Relaxed structures: Sr2IrCuO6

In Sr2IrCuO6, one Cu atom in 5 was replaced by Mn or Cd. All runs used one cell of 50 atoms, in which the atoms and the lattice relaxed.

Sr2IrCuO6 (I4/m), spin-polarized, not the ground state, relaxed in PBEsol:
{"group": "I4/m", "cell": {"a": 5.313, "c": 8.563}, "sites": [["Cu", "2a", 0, 0, 0], ["Ir", "2b", 0, 0, 0.5], ["O", "4e", 0, 0, 0.2723], ["O", "8h", 0.1878, 0.3104, 0.5], ["Sr", "4d", 0, 0.5, 0.25]]}

Mn substituting for Cu in Sr2IrCuO6 (I4/m), 1 in 5, spin-polarized, not the ground state, relaxed in r2SCAN:
{"group": "I4/m", "cell": {"a": 12.066, "c": 8.388}, "sites": [["Cu", "8h", 0.0998, 0.299, 0.5], ["Ir", "2b", 0, 0, 0.5], ["Ir", "8h", 0.0988, 0.301, 0], ["Mn", "2a", 0, 0, 0], ["O", "4e", 0, 0, 0.2623], ["O", "8h", 0.017, 0.159, 0.5], ["O", "8h", 0.0409, 0.6165, 0.5], ["O", "8h", 0.0606, 0.6819, 0], ["O", "8h", 0.0802, 0.1361, 0], ["O", "8h", 0.2184, 0.758, 0.5], ["O", "16i", 0.0981, 0.2971, 0.2299], ["Sr", "4d", 0, 0.5, 0.25], ["Sr", "16i", 0.1011, 0.7994, 0.25]]}

Mn substituting for Cu in Sr2IrCuO6 (I4/m), 1 in 5, spin-polarized, not the ground state, relaxed in PBEsol:
{"group": "I4/m", "cell": {"a": 12.079, "c": 8.195}, "sites": [["Cu", "8h", 0.0999, 0.3, 0.5], ["Ir", "2b", 0, 0, 0.5], ["Ir", "8h", 0.0981, 0.2999, 0], ["Mn", "2a", 0, 0, 0], ["O", "4e", 0, 0, 0.2526], ["O", "8h", 0.017, 0.1584, 0.5], ["O", "8h", 0.0422, 0.6156, 0.5], ["O", "8h", 0.0609, 0.6837, 0], ["O", "8h", 0.0804, 0.1344, 0], ["O", "8h", 0.2186, 0.757, 0.5], ["O", "16i", 0.0972, 0.2952, 0.2359], ["Sr", "4d", 0, 0.5, 0.25], ["Sr", "16i", 0.1016, 0.7994, 0.251]]}

Cd substituting for Cu in Sr2IrCuO6 (I4/m), 1 in 5, spin-polarized, not the ground state, relaxed in r2SCAN:
{"group": "I4/m", "cell": {"a": 12.157, "c": 8.461}, "sites": [["Cd", "2a", 0, 0, 0], ["Cu", "8h", 0.1027, 0.2998, 0.5], ["Ir", "2b", 0, 0, 0.5], ["Ir", "8h", 0.103, 0.3044, 0], ["O", "4e", 0, 0, 0.2701], ["O", "8h", 0.0199, 0.1578, 0.5], ["O", "8h", 0.0368, 0.6206, 0.5], ["O", "8h", 0.056, 0.6813, 0], ["O", "8h", 0.0946, 0.1489, 0], ["O", "8h", 0.212, 0.7626, 0.5], ["O", "16i", 0.1021, 0.3034, 0.2291], ["Sr", "4d", 0, 0.5, 0.25], ["Sr", "16i", 0.0987, 0.7969, 0.2531]]}

Cd substituting for Cu in Sr2IrCuO6 (I4/m), 1 in 5, spin-polarized, not the ground state, relaxed in PBEsol:
{"group": "I4/m", "cell": {"a": 12.072, "c": 8.456}, "sites": [["Cd", "2a", 0, 0, 0], ["Cu", "8h", 0.1021, 0.2991, 0.5], ["Ir", "2b", 0, 0, 0.5], ["Ir", "8h", 0.1041, 0.3064, 0], ["O", "4e", 0, 0, 0.27], ["O", "8h", 0.0153, 0.1592, 0.5], ["O", "8h", 0.0345, 0.6153, 0.5], ["O", "8h", 0.0563, 0.6843, 0], ["O", "8h", 0.0958, 0.149, 0], ["O", "8h", 0.2087, 0.7635, 0.5], ["O", "16i", 0.1029, 0.3043, 0.2301], ["Sr", "4d", 0, 0.5, 0.25], ["Sr", "16i", 0.0986, 0.7973, 0.2494]]}
